Relaxed structures from a DFT study of the etch step (*O)3Si(OCH3) + HF(g) + H2O(g) → (*O)2SiF(OCH3) + *OH + H2O(g) (HF breaking the Si-O back bond, with H2O as the proton's relay) on α-cristobalite SiO2(101) with 4.9 single silanols per nm²

They can include metastable forms, forms that only their symmetry keeps from distorting, and reference structures, such as a clean host or a free molecule. Many lattices were held, and may come from another functional. Learned potentials proposed many of the starting structures, and made any amorphous part.

A slab (1 C, 1 F, 19 H, 64 O and 32 Si atoms), relaxed in r2SCAN+rVV10 with the first 40 atoms held:
117
Lattice="12.8567 0 0 -2.0524 12.6918 0 0 0 25" pbc="T T F"
H 7.08 2.814 6
H 3.353 5.987 6
H -0.375 9.16 6
H 8.755 12.333 6
H 1.73 0.184 6.474
H 10.859 3.357 6.474
H 7.132 6.53 6.474
H 3.405 9.703 6.474
O 5.86 1.102 7.332
O 2.133 4.275 7.332
O 11.262 7.448 7.332
O 7.535 10.621 7.332
Si 6.589 2.542 7.355
Si 2.862 5.715 7.355
Si -0.866 8.888 7.355
Si 8.264 12.061 7.355
Si 2.254 0.295 7.843
O 9.267 0.518 7.774
Si 11.383 3.467 7.843
O 5.539 3.691 7.774
Si 7.656 6.64 7.843
O 1.812 6.864 7.774
Si 3.929 9.813 7.843
O 10.941 10.037 7.774
O 0 2.816 7.898
O 9.129 5.989 7.898
O 5.402 9.162 7.898
O 1.675 12.335 7.898
Si 5.232 0.017 8.345
O 2.383 1.84 8.29
Si 1.505 3.19 8.345
O 11.512 5.013 8.29
Si 10.634 6.363 8.345
O 7.785 8.186 8.29
Si 6.907 9.536 8.345
O 4.058 11.358 8.29
O 7.806 2.577 8.414
O 4.078 5.75 8.414
O 0.351 8.923 8.414
O 9.481 12.096 8.414
Si 9.11 1.722 8.839
Si 1.648 8.061 8.849
Si 10.769 11.236 8.847
O 10.408 2.681 8.86
Si 5.377 4.892 8.852
O 6.679 5.849 8.864
O 2.952 9.02 8.87
O -0.772 12.179 8.869
O 1.542 3.852 9.815
O 10.727 7.036 9.802
O 6.885 10.181 9.838
O 5.294 0.556 9.882
O 8.965 1.136 10.33
O 5.19 4.302 10.345
O 1.44 7.446 10.327
O 10.458 10.666 10.327
O 9.142 5.494 11.187
Si 10.068 6.815 11.246
O 1.707 11.579 11.211
Si 4.6 0.271 11.313
O 0.284 2.101 11.273
Si 0.963 3.569 11.291
O 5.566 8.439 11.263
Si 6.311 9.878 11.314
O 3.639 1.524 11.637
O 9.116 8.069 11.573
O -0.117 4.699 11.682
Si 9.568 1.498 11.781
Si 1.957 7.62 11.85
Si 11.037 10.812 11.825
O 5.3 11.04 11.817
Si 5.752 4.446 11.859
O -0.397 10.053 11.866
O 10.987 0.776 12.042
O 9.769 3.091 11.996
O 7.249 3.853 11.988
O 3.454 7.038 12.003
Si 8.772 4.333 12.249
O -1.576 12.355 12.226
O 5.834 6.001 12.301
O 1.982 9.179 12.262
Si 1.092 10.518 12.266
Si 12.54 1.068 12.367
O 2.185 3.623 12.351
O 11.216 6.717 12.371
Si 4.993 7.376 12.357
O 7.488 9.917 12.416
O 5.627 0.112 12.577
Si 3.442 2.69 12.748
O 8.442 0.954 12.797
O 4.768 3.611 12.834
Si -0.331 5.859 12.8
O 0.97 6.816 12.838
Si 8.816 9.087 12.787
O 10.059 10.114 12.912
Si 4.57 11.648 13.112
H 8.644 0.926 13.735
O 1.055 11.294 13.71
O 9.052 4.837 13.774
O 5.213 7.993 13.845
O 3.828 10.378 13.839
O -0.185 1.662 13.868
H 4.744 8.847 13.943
H 8.783 5.731 14.02
H 0.694 1.913 14.181
O 3.057 1.998 14.174
O 8.567 8.266 14.171
H 3.348 1.085 14.277
O -0.529 5.262 14.286
H 0.392 10.983 14.333
H 7.64 8.236 14.441
F 5.395 12.157 14.378
H 11.477 4.843 14.459
C 3.42 10.411 15.215
H 2.679 9.623 15.353
H 2.973 11.372 15.474
H 4.281 10.227 15.863
